Relaxed crystal structures

Ce3InH (Pm-3m), relaxed in PBE:
{"group": "Pm-3m", "cell": {"a": 4.909}, "sites": [["Ce", "3c", 0, 0.5, 0.5], ["In", "1a", 0, 0, 0], ["H", "1b", 0.5, 0.5, 0.5]]}

LaCe3N (Pm-3m), relaxed in PBE:
{"group": "Pm-3m", "cell": {"a": 4.966}, "sites": [["Ce", "3c", 0, 0.5, 0.5], ["La", "1a", 0, 0, 0], ["N", "1b", 0.5, 0.5, 0.5]]}

Ce3HgN (Pm-3m), relaxed in PBE:
{"group": "Pm-3m", "cell": {"a": 4.91}, "sites": [["Ce", "3c", 0, 0.5, 0.5], ["Hg", "1a", 0, 0, 0], ["N", "1b", 0.5, 0.5, 0.5]]}

Ce3InP (Pm-3m), relaxed in PBE:
{"group": "Pm-3m", "cell": {"a": 5.385}, "sites": [["Ce", "3c", 0, 0.5, 0.5], ["In", "1a", 0, 0, 0], ["P", "1b", 0.5, 0.5, 0.5]]}
